Relaxed point defects in Cu2ZnSnS4 (I-4)

Each is one defect in a periodic cell, named by the atoms that it adds and removes. Nearby atoms may have rearranged, and its site needn't be the most stable one. Unless it was free, the lattice is the bulk crystal's, which may come from another functional.

Zn in place of one S atom (Cu12S23Sn6Zn7, charge -1, atomic moments summing to 0.7 μB), loosely relaxed in r2SCAN:
48
Lattice="2.7066 -8.1198 -5.411 2.7066 8.1198 -5.411 8.1198 -2.7066 5.411" pbc="T T T"
Cu 5.56 -2.584 -8.193
Cu 5.228 2.819 -7.711
S 4.176 -3.86 -6.928
S 6.77 -1.426 -6.654
S 4.063 1.345 -6.567
Zn 5.465 -5.32 -5.637
Cu 2.754 -2.809 -5.431
Zn 10.862 -0.079 -5.421
Cu 8.12 -2.714 -5.339
Zn 5.445 -0.106 -5.327
Zn 3.564 -6.405 -4.554
S 4.028 4.131 -4.15
S 6.808 -4.148 -4.093
S 12.276 -4.022 -4.103
S 3.937 -1.364 -4.07
S 6.877 1.302 -4.117
S 9.407 -1.316 -4.046
Sn 5.465 2.736 -2.762
Cu 7.885 5.49 -2.789
Sn 5.117 -7.794 -2.727
Cu 8.095 -5.434 -2.654
Sn 5.396 -2.729 -2.682
Cu 2.676 0.022 -2.71
Cu 8.151 0.05 -2.652
Sn 10.8 -2.723 -2.639
S 9.339 -9.535 -1.526
S 4.07 1.303 -1.389
S 6.782 -1.253 -1.326
S 1.368 -1.2 -1.302
S 9.444 1.358 -1.306
S 6.781 4.167 -1.29
S 6.847 -6.719 -1.228
S 9.42 -4.174 -1.238
S 4.018 -4.085 -1.199
Cu 10.516 5.258 -0.343
Cu 5.48 -5.405 0.03
Zn 8.035 -2.705 0.025
Zn 2.695 -2.534 0.036
Cu 5.397 0.017 0.019
Cu 10.789 0.072 -0.002
Zn 8.137 2.725 -0.032
S 10.078 -7.403 1.062
S 6.568 -3.883 1.327
S 9.543 -1.385 1.27
S 6.681 1.448 1.294
S 3.97 -1.173 1.361
Sn 8.24 -5.467 2.452
Sn 8.14 0.044 2.638

Zn in place of one Cu atom (Cu11S24Sn6Zn7, charge +1), relaxed in r2SCAN:
48
Lattice="2.7066 -8.1198 -5.411 2.7066 8.1198 -5.411 8.1198 -2.7066 5.411" pbc="T T T"
Cu 5.426 -2.72 -8.102
Sn 8.139 -0.037 -8.09
Cu 5.393 2.719 -8.108
S 4.098 -3.975 -6.713
S 6.713 -1.436 -6.713
S 4.108 1.438 -6.719
Zn 2.707 -8.116 -5.412
Zn 5.443 -5.39 -5.437
Cu 2.709 -2.697 -5.414
Cu 8.115 -2.711 -5.409
Zn 5.413 0.005 -5.402
Zn 10.796 0.03 -5.393
Cu 2.71 2.701 -5.411
Zn 5.431 5.381 -5.391
S 4.007 -6.707 -4.083
S 6.842 -4.102 -4.102
S 12.23 -4.114 -4.087
S 3.981 -1.311 -4.107
S 9.386 -1.31 -4.113
S 6.847 1.313 -4.109
S 3.977 4.098 -4.105
Cu 8.118 -5.415 -2.706
Sn 5.411 -2.703 -2.711
Sn 10.794 -2.672 -2.676
Cu 2.713 0.008 -2.711
Cu 8.111 -0.004 -2.702
Sn 5.413 2.698 -2.713
Sn 10.782 2.682 -2.735
Cu 8.111 5.395 -2.708
S 9.415 -9.52 -1.331
S 6.8 -6.681 -1.32
S 4.016 -4.138 -1.317
S 9.429 -4.142 -1.318
S 1.406 -1.3 -1.334
S 6.802 -1.275 -1.315
S 4.017 1.274 -1.309
S 9.426 1.265 -1.305
S 6.798 4.14 -1.312
Cu 5.412 -5.411 -0.003
Zn 8.112 -2.706 -0.023
Cu 5.418 -0.001 -0.006
Zn 8.091 2.692 -0.034
S 9.548 -6.8 1.298
S 6.683 -4.011 1.295
S 4.143 -1.399 1.299
S 9.552 -1.409 1.293
S 6.687 1.392 1.305
Sn 8.157 0.024 2.668

Zn in place of one Sn atom (Cu12S24Sn5Zn7, charge -2), relaxed in r2SCAN:
48
Lattice="2.7066 -8.1198 -5.411 2.7066 8.1198 -5.411 8.1198 -2.7066 5.411" pbc="T T T"
Cu 5.456 -2.751 -8.128
Sn 8.124 -0.028 -8.123
Cu 5.413 2.701 -8.104
S 4.11 -3.987 -6.706
S 6.711 -1.418 -6.715
S 4.091 1.428 -6.71
Zn 5.484 -5.48 -5.474
Cu 8.144 -2.73 -5.452
Cu 2.713 -2.708 -5.412
Zn 10.816 -0.015 -5.419
Cu 2.746 2.737 -5.365
Cu 8.098 2.676 -5.372
Cu 2.714 8.105 -5.41
Zn 5.477 0.064 -5.349
Zn 5.349 5.35 -5.344
S 3.996 -6.724 -4.102
S 6.839 -4.094 -4.114
S 12.257 -4.134 -4.11
S 3.984 -1.305 -4.111
S 9.39 -1.315 -4.099
S 6.794 1.364 -4.049
S 4.042 4.046 -4.041
Cu 8.124 -5.416 -2.714
Sn 5.4 -2.712 -2.711
Sn 10.852 -2.705 -2.729
Cu 2.744 0.034 -2.67
Cu 8.079 0.031 -2.723
Zn 5.424 2.71 -2.709
Sn 10.808 2.699 -2.678
Cu 8.079 5.372 -2.679
S 4.081 1.333 -1.369
S 6.754 4.083 -1.36
S 9.434 -9.556 -1.32
S 6.808 -6.693 -1.317
S 4.023 -4.136 -1.299
S 9.439 -4.125 -1.322
S 1.413 -1.283 -1.319
S 6.803 -1.287 -1.311
S 9.424 1.257 -1.298
Zn 8.058 2.753 -0.074
Zn 8.121 -2.7 -0.002
Cu 5.381 0.025 -0.038
S 9.536 -6.809 1.306
S 6.702 -4.024 1.303
S 4.141 -1.405 1.293
S 9.552 -1.397 1.304
S 6.695 1.379 1.297
Sn 8.134 0.008 2.703

Zn in place of one Sn atom (Cu12S24Sn5Zn7, charge -1, atomic moments summing to 0.9 μB), relaxed in r2SCAN:
48
Lattice="2.7066 -8.1198 -5.411 2.7066 8.1198 -5.411 8.1198 -2.7066 5.411" pbc="T T T"
Cu 5.444 -2.755 -8.141
Sn 8.123 -0.02 -8.12
Cu 5.414 2.7 -8.108
S 4.115 -3.989 -6.704
S 6.709 -1.425 -6.718
S 4.093 1.434 -6.709
Zn 5.483 -5.483 -5.46
Cu 8.145 -2.73 -5.462
Cu 2.714 -2.71 -5.417
Zn 10.823 -0.009 -5.416
Cu 2.742 2.747 -5.377
Cu 8.095 2.665 -5.385
Zn 5.473 0.062 -5.344
Zn 5.354 5.35 -5.344
S 3.995 -6.726 -4.099
S 6.841 -4.093 -4.113
S 12.262 -4.125 -4.109
S 3.984 -1.308 -4.112
S 9.389 -1.316 -4.106
S 6.799 1.369 -4.049
S 4.038 4.042 -4.042
Cu 8.123 -5.418 -2.721
Sn 5.401 -2.712 -2.712
Sn 10.845 -2.707 -2.718
Cu 2.747 0.034 -2.68
Cu 8.085 0.028 -2.735
Zn 5.425 2.707 -2.69
Sn 10.817 2.705 -2.681
Cu 8.074 5.368 -2.69
S 4.078 1.33 -1.369
S 6.762 4.086 -1.357
S 9.431 -9.559 -1.321
S 6.81 -6.689 -1.317
S 4.026 -4.138 -1.3
S 9.435 -4.131 -1.319
S 1.416 -1.28 -1.315
S 6.805 -1.277 -1.311
S 9.419 1.261 -1.3
Zn 8.059 2.754 -0.053
Zn 8.12 -2.702 0.007
Cu 0.007 -0.014 -0.006
Cu 5.375 0.019 -0.041
S 9.541 -6.806 1.31
S 6.696 -4.027 1.304
S 4.14 -1.402 1.296
S 9.556 -1.394 1.306
S 6.694 1.375 1.3
Sn 8.13 0.007 2.71

Sn in place of one S atom (Cu12S23Sn7Zn6, charge -2), loosely relaxed in r2SCAN:
48
Lattice="2.7066 -8.1198 -5.411 2.7066 8.1198 -5.411 8.1198 -2.7066 5.411" pbc="T T T"
Cu 5.549 -2.669 -8.191
Cu 5.057 2.906 -7.912
S 4.17 -3.872 -6.84
S 6.796 -1.48 -6.698
S 4.052 1.352 -6.643
Zn 5.482 -5.334 -5.456
Cu 2.758 -2.711 -5.438
Cu 8.194 -2.74 -5.431
Zn 5.445 -0.103 -5.424
Sn 3.674 -6.67 -4.299
S 6.867 1.267 -4.178
S 4.031 4.106 -4.197
S 12.122 -4.27 -4.107
S 6.907 -4.06 -4.087
S 9.439 -1.339 -4.129
S 3.946 -1.3 -4.04
Sn 5.454 -8.085 -2.79
Cu 8.123 -0.039 -2.76
Sn 5.486 2.721 -2.796
Cu 8.122 -5.42 -2.676
Sn 5.394 -2.746 -2.703
Sn 10.824 -2.743 -2.725
Cu 8.222 5.22 -2.724
Cu 2.686 0.044 -2.608
S 9.347 -9.521 -1.437
S 9.397 1.213 -1.371
S 6.835 -6.705 -1.291
S 3.933 -4.12 -1.298
S 9.432 -4.124 -1.298
S 6.801 -1.295 -1.345
S 4.149 1.375 -1.335
S 6.85 4.089 -1.318
S 1.62 -0.615 -0.688
Cu 10.324 5.198 -0.173
Zn 8.058 2.518 -0.079
Zn 8.124 -8.111 -0.022
Cu 5.406 -5.428 -0.046
Zn 8.067 -2.727 0.024
Cu 5.408 -0.056 -0.002
Cu 10.778 0.01 -0.016
Zn 2.731 -2.514 0.051
S 9.561 -6.846 1.165
S 6.735 -4.114 1.243
S 9.547 -1.416 1.321
S 6.647 1.345 1.338
S 4.279 -1.484 1.403
Sn 8.161 0.023 2.715
Sn 8.39 -5.264 2.869

Sn in place of one S atom (Cu12S23Sn7Zn6, charge -1, atomic moments summing to 0.7 μB), relaxed in r2SCAN:
48
Lattice="2.7066 -8.1198 -5.411 2.7066 8.1198 -5.411 8.1198 -2.7066 5.411" pbc="T T T"
Cu 5.538 -2.664 -8.201
Sn 8.133 -0.038 -8.119
Cu 5.097 2.858 -7.949
S 4.126 -3.852 -6.851
S 6.77 -1.52 -6.655
S 4.078 1.334 -6.676
Zn 5.538 -5.23 -5.607
Cu 8.184 -2.789 -5.397
Cu 2.722 -2.736 -5.411
Zn 5.428 -0.105 -5.4
Zn 10.782 0.03 -5.391
Sn 3.786 -6.688 -4.379
S 6.862 1.261 -4.173
S 4.034 4.11 -4.19
S 12.165 -4.212 -4.112
S 6.862 -4.105 -4.067
S 9.407 -1.357 -4.114
S 3.927 -1.311 -4.043
Sn 5.519 2.743 -2.804
Cu 8.12 -5.45 -2.677
Sn 10.793 -2.756 -2.711
Sn 5.375 -2.737 -2.691
Cu 8.101 -0.048 -2.75
Cu 8.259 5.256 -2.693
Cu 2.697 0.06 -2.632
S 9.357 -9.471 -1.397
S 9.401 1.192 -1.376
S 4.167 1.381 -1.354
S 6.804 -6.709 -1.291
S 3.915 -4.113 -1.298
S 9.414 -4.147 -1.298
S 6.783 -1.298 -1.332
S 6.871 4.097 -1.302
S 1.692 -0.578 -0.674
Cu 10.355 5.18 -0.265
Cu 5.374 -5.428 -0.054
Zn 8.105 2.531 -0.072
Zn 8.066 -2.73 0.02
Cu 5.406 -0.049 0.015
Cu 10.811 0.005 -0.037
Zn 2.752 -2.517 0.083
S 9.531 -6.845 1.216
S 6.704 -4.104 1.232
S 9.558 -1.417 1.303
S 6.661 1.365 1.319
S 4.289 -1.467 1.442
Sn 8.158 0.021 2.672
Sn 8.318 -5.249 2.875

Sn in place of one Cu atom (Cu11S24Sn7Zn6, charge +3), relaxed in r2SCAN:
48
Lattice="2.7066 -8.1198 -5.411 2.7066 8.1198 -5.411 8.1198 -2.7066 5.411" pbc="T T T"
Cu 5.394 -2.733 -8.119
Sn 5.415 2.701 -8.117
Sn 8.212 -0.117 -8.023
S 4.083 -3.977 -6.727
S 6.694 -1.468 -6.721
S 3.991 1.351 -6.644
Zn 5.5 -5.33 -5.526
Zn 10.764 -0.101 -5.491
Cu 2.723 -2.675 -5.442
Cu 8.123 -2.716 -5.424
Cu 8.158 2.679 -5.368
Zn 5.486 -0.057 -5.341
Zn 5.331 5.477 -5.319
S 4.073 -6.819 -4.189
S 6.882 -4.129 -4.109
S 12.267 -4.134 -4.126
S 3.965 -1.305 -4.106
S 9.356 -1.304 -4.101
S 6.847 1.321 -4.096
S 3.981 4.089 -4.091
Sn 10.729 -2.82 -2.818
Sn 5.536 -2.611 -2.807
Cu 8.132 -5.439 -2.694
Cu 2.716 0.021 -2.708
Cu 8.101 0.007 -2.685
Sn 5.423 2.711 -2.691
Cu 8.11 5.408 -2.699
Sn 10.707 2.806 -2.601
S 9.444 -9.561 -1.332
S 6.819 -6.677 -1.301
S 9.406 -4.148 -1.296
S 1.421 -1.251 -1.318
S 6.812 -1.253 -1.284
S 4.025 1.267 -1.32
S 9.408 1.256 -1.296
S 6.814 4.14 -1.313
S 4.119 -4.049 -1.234
Zn 8.133 -2.681 0.002
Cu 5.426 0.022 -0.007
Cu 10.79 0.026 0.043
Zn 8.078 2.689 -0.002
Cu 10.803 5.38 -0.03
S 9.46 -6.714 1.234
S 6.678 -3.992 1.287
S 4.17 -1.392 1.282
S 9.555 -1.4 1.308
S 6.68 1.388 1.311
Sn 8.122 0.006 2.684

Sn in place of one Cu atom (Cu11S24Sn7Zn6, charge +1), relaxed in r2SCAN:
48
Lattice="2.7066 -8.1198 -5.411 2.7066 8.1198 -5.411 8.1198 -2.7066 5.411" pbc="T T T"
Sn 5.271 2.53 -8.26
Cu 5.41 -2.721 -8.115
S 4.114 -3.983 -6.706
S 6.729 -1.438 -6.746
S 3.819 1.19 -6.378
Zn 5.572 -5.354 -5.526
Cu 2.8 -2.617 -5.459
Cu 8.141 -2.679 -5.422
Zn 10.742 0.013 -5.44
Zn 5.476 -0.087 -5.337
S 4.314 -6.948 -4.375
S 6.888 -4.088 -4.112
S 12.248 -4.107 -4.085
S 9.399 -1.302 -4.089
S 6.882 1.305 -4.133
S 4.003 4.118 -4.103
S 4.009 -1.336 -4.042
Sn 5.515 -8.223 -2.714
Cu 8.104 -5.444 -2.717
Sn 10.746 -2.777 -2.693
Sn 5.494 -2.688 -2.704
Cu 2.71 0.008 -2.695
Cu 8.121 0.008 -2.704
Sn 5.468 2.712 -2.745
Sn 10.713 2.807 -2.681
Cu 8.125 5.422 -2.64
S 4.095 1.27 -1.374
S 6.769 -6.684 -1.347
S 9.368 -4.173 -1.312
S 4.08 -4.066 -1.255
S 1.384 -1.276 -1.334
S 6.846 -1.256 -1.298
S 9.411 1.294 -1.306
S 6.814 4.138 -1.294
S 9.41 -9.53 -1.245
Cu 5.442 -5.416 -0.001
Zn 2.68 -2.657 0.017
Zn 8.135 -2.69 0.014
Cu 5.433 -0.004 -0.013
Zn 8.093 2.699 0.025
Cu 10.792 5.373 0.001
Cu 10.723 0.102 0.099
S 9.331 -6.512 1.093
S 6.634 -3.95 1.294
S 4.212 -1.448 1.282
S 6.682 1.378 1.321
S 9.509 -1.385 1.371
Sn 8.09 0.004 2.751

Sn in place of one Cu atom (Cu11S24Sn7Zn6, charge +2, atomic moments summing to 0.8 μB), loosely relaxed in r2SCAN:
48
Lattice="2.7066 -8.1198 -5.411 2.7066 8.1198 -5.411 8.1198 -2.7066 5.411" pbc="T T T"
Cu 5.401 -2.732 -8.121
Sn 8.195 -0.101 -8.078
Sn 5.409 2.686 -8.114
S 4.094 -3.98 -6.718
S 6.706 -1.457 -6.73
S 3.909 1.272 -6.563
Zn 5.51 -5.355 -5.518
Zn 10.744 -0.053 -5.472
Cu 2.74 -2.663 -5.445
Cu 8.123 -2.71 -5.423
Zn 5.458 -0.068 -5.357
Cu 8.167 2.684 -5.371
Zn 5.36 5.48 -5.335
S 4.147 -6.878 -4.274
S 6.87 -4.116 -4.11
S 12.255 -4.132 -4.116
S 3.98 -1.325 -4.082
S 9.368 -1.31 -4.105
S 6.852 1.309 -4.126
S 3.987 4.095 -4.105
Sn 10.727 -2.812 -2.772
Cu 8.116 -5.44 -2.706
Sn 5.532 -2.623 -2.746
Cu 2.717 0.013 -2.704
Cu 8.12 0.018 -2.711
Sn 5.436 2.707 -2.716
Sn 10.725 2.796 -2.65
Cu 8.113 5.414 -2.675
S 9.424 -9.546 -1.296
S 6.786 -6.681 -1.326
S 9.383 -4.163 -1.3
S 1.413 -1.273 -1.329
S 6.853 -1.233 -1.288
S 4.051 1.266 -1.339
S 9.417 1.274 -1.308
S 6.811 4.136 -1.309
S 4.171 -3.988 -1.174
Zn 8.135 -2.684 0.012
Cu 5.432 0.01 -0.009
Zn 8.085 2.688 -0.001
Cu 10.792 5.363 -0.035
Cu 10.765 0.042 0.052
S 9.397 -6.653 1.166
S 6.67 -3.973 1.305
S 4.189 -1.405 1.295
S 9.54 -1.395 1.336
S 6.68 1.386 1.316
Sn 8.106 0.002 2.709

Sn in place of one Zn atom (Cu12S24Sn7Zn5, charge +2), loosely relaxed in r2SCAN:
48
Lattice="2.7066 -8.1198 -5.411 2.7066 8.1198 -5.411 8.1198 -2.7066 5.411" pbc="T T T"
Cu 5.387 -2.723 -8.142
S 6.776 -1.488 -6.8
S 4.033 1.475 -6.778
S 4.098 -3.977 -6.721
Zn 5.386 -5.414 -5.425
Cu 8.13 -2.732 -5.401
Sn 5.407 -0.018 -5.409
S 3.972 -6.729 -4.109
S 6.842 -4.118 -4.118
S 12.262 -4.1 -4.127
S 9.379 -1.291 -4.127
S 3.986 4.107 -4.116
S 3.917 -1.374 -4.028
S 6.897 1.366 -4.04
Sn 5.5 -8.066 -2.787
Sn 10.742 -2.78 -2.78
Cu 2.71 -5.412 -2.719
Cu 8.119 -5.421 -2.701
Cu 2.673 0.014 -2.667
Cu 8.143 -0.017 -2.674
Sn 5.471 -2.788 -2.636
Sn 5.358 2.773 -2.619
S 9.442 -9.553 -1.318
S 6.814 -6.685 -1.298
S 3.997 -4.165 -1.288
S 9.416 -4.147 -1.293
S 1.389 -1.281 -1.305
S 6.811 -1.27 -1.303
S 4.014 1.264 -1.294
S 9.435 1.278 -1.311
S 6.835 4.159 -1.299
Zn 8.142 -8.13 -0.025
Cu 5.443 -5.4 0.002
Cu 10.806 -5.435 0.001
Zn 2.71 -2.689 -0.006
Zn 8.128 -2.692 0.015
Cu 5.426 -0.002 0.001
Cu 10.807 0.022 0.019
Zn 8.117 2.684 0.006
S 9.545 -6.819 1.306
S 6.699 -4.014 1.309
S 4.165 -1.414 1.288
S 9.557 -1.393 1.313
S 6.685 1.393 1.308
Sn 8.121 -5.409 2.701
Cu 5.43 -2.706 2.706
Sn 8.11 0.006 2.701
Cu 8.125 -2.704 5.398

Cu in place of one Zn atom (Cu33S64Sn16Zn15, charge -1), relaxed in r2SCAN:
128
Lattice="0 -10.8264 -10.8219 -10.8264 0 -10.8219 10.8264 0 -10.8219" pbc="T T T"
Sn -2.67 -10.788 -29.728
Cu -0.017 -8.136 -29.75
S -1.278 -9.413 -28.329
Zn 5.399 -10.823 -27.061
Cu -2.686 -8.136 -27.069
Zn -0.005 -5.43 -27.052
Cu 2.697 -8.139 -27.039
S 1.421 -9.551 -25.777
S -3.974 -9.52 -25.745
S -1.423 -6.733 -25.734
Cu 2.696 -10.812 -24.364
Sn 0.041 -8.158 -24.385
Cu 2.705 -5.423 -24.352
Sn 5.409 -8.121 -24.35
Cu -2.698 -5.423 -24.349
Sn 0.004 -2.712 -24.349
S -1.388 -9.548 -22.962
S -4.022 -6.696 -22.952
S 4.022 -9.552 -22.949
S -6.807 -9.548 -22.95
S 1.388 -6.692 -22.948
S -1.395 -4.133 -22.945
Zn -2.694 -8.128 -21.662
Zn 2.706 -8.114 -21.655
Zn -8.124 -8.134 -21.633
Zn 8.114 -8.124 -21.638
Cu -5.41 -5.416 -21.644
Cu 0.001 -5.416 -21.644
Zn -2.7 -2.695 -21.631
Cu 0.002 -0.002 -21.631
S -9.545 -9.434 -20.321
S -4.134 -9.427 -20.339
S 1.277 -9.433 -20.337
S 6.69 -9.439 -20.336
S -6.689 -6.811 -20.334
S -1.275 -6.816 -20.336
S 4.141 -6.816 -20.33
S -4.135 -4.019 -20.333
S 1.274 -4.017 -20.334
S -1.28 -1.394 -20.321
Cu -5.419 -8.13 -18.944
Cu 0.003 -8.123 -18.944
Cu 5.423 -8.126 -18.941
Sn -2.701 -5.416 -18.938
Sn 2.71 -5.411 -18.946
Sn 8.118 -5.421 -18.946
Cu 0.022 -2.696 -18.926
Cu 5.406 -2.705 -18.942
Sn 2.671 -0.042 -18.906
S -6.734 -9.406 -17.549
S -1.314 -9.402 -17.543
S 4.102 -9.4 -17.539
S -9.51 -6.848 -17.538
S -4.103 -6.847 -17.542
S 1.314 -6.839 -17.542
S 6.731 -6.845 -17.536
S -6.722 -3.984 -17.543
S -1.314 -3.982 -17.539
S 4.097 -3.984 -17.538
S -4.09 -1.425 -17.547
S 1.279 -1.415 -17.505
Cu -2.707 -8.124 -16.233
Cu 2.709 -8.12 -16.233
Zn -5.412 -5.416 -16.233
Zn 0.007 -5.401 -16.23
Zn 5.414 -5.414 -16.241
Cu -8.115 -2.709 -16.233
Cu -2.692 -2.696 -16.219
Cu 2.69 -2.694 -16.248
Cu 8.122 -2.713 -16.233
Zn -5.397 -0.007 -16.239
Cu -0.002 0 -16.228
S -1.42 -1.281 -14.955
S -3.986 -9.52 -14.921
S 1.431 -9.518 -14.921
S -6.843 -6.725 -14.925
S -1.43 -6.723 -14.924
S 3.979 -6.716 -14.921
S -9.395 -4.108 -14.924
S -3.982 -4.107 -14.926
S 1.425 -4.097 -14.914
S 6.85 -4.114 -14.921
S -6.839 -1.31 -14.92
S 3.976 -1.31 -14.922
Sn -0.04 -2.675 -13.563
Sn -0.002 -8.119 -13.527
Sn 5.413 -8.126 -13.538
Cu -2.703 -5.41 -13.531
Cu 2.701 -5.408 -13.528
Sn -5.408 -2.712 -13.528
Sn 5.415 -2.705 -13.538
Cu -8.118 -0.004 -13.529
Cu -2.695 -0.023 -13.542
S -1.39 -9.549 -12.125
S -4.017 -6.693 -12.132
S 1.398 -6.696 -12.125
S -6.809 -4.138 -12.131
S -1.387 -4.139 -12.126
S 4.025 -4.135 -12.129
S -9.434 -1.28 -12.127
S -4.021 -1.279 -12.128
S 1.39 -1.285 -12.141
S 6.809 -1.281 -12.129
Cu -5.412 -5.416 -10.822
Cu 0.004 -5.416 -10.822
Zn -8.113 -2.705 -10.816
Zn -2.704 -2.717 -10.833
Zn 2.696 -2.704 -10.839
Cu -5.412 0 -10.823
Cu 0.002 -0.004 -10.835
Cu 5.416 -0.006 -10.823
S -1.273 -6.813 -9.512
S -4.14 -4.015 -9.508
S 1.277 -4.016 -9.513
S -6.689 -1.391 -9.515
S -1.276 -1.399 -9.516
S 4.136 -1.404 -9.517
Sn 2.702 -5.416 -8.115
Cu -0.001 -2.709 -8.121
Cu 5.421 -2.703 -8.122
Sn -2.71 -0.006 -8.124
Sn 2.712 0.001 -8.124
S -1.313 -3.992 -6.721
S -4.1 -1.43 -6.716
S 1.316 -1.428 -6.72
Zn 0.002 -0.002 -5.414
S -1.428 -1.312 -4.099
Cu -2.705 -0.001 -2.707
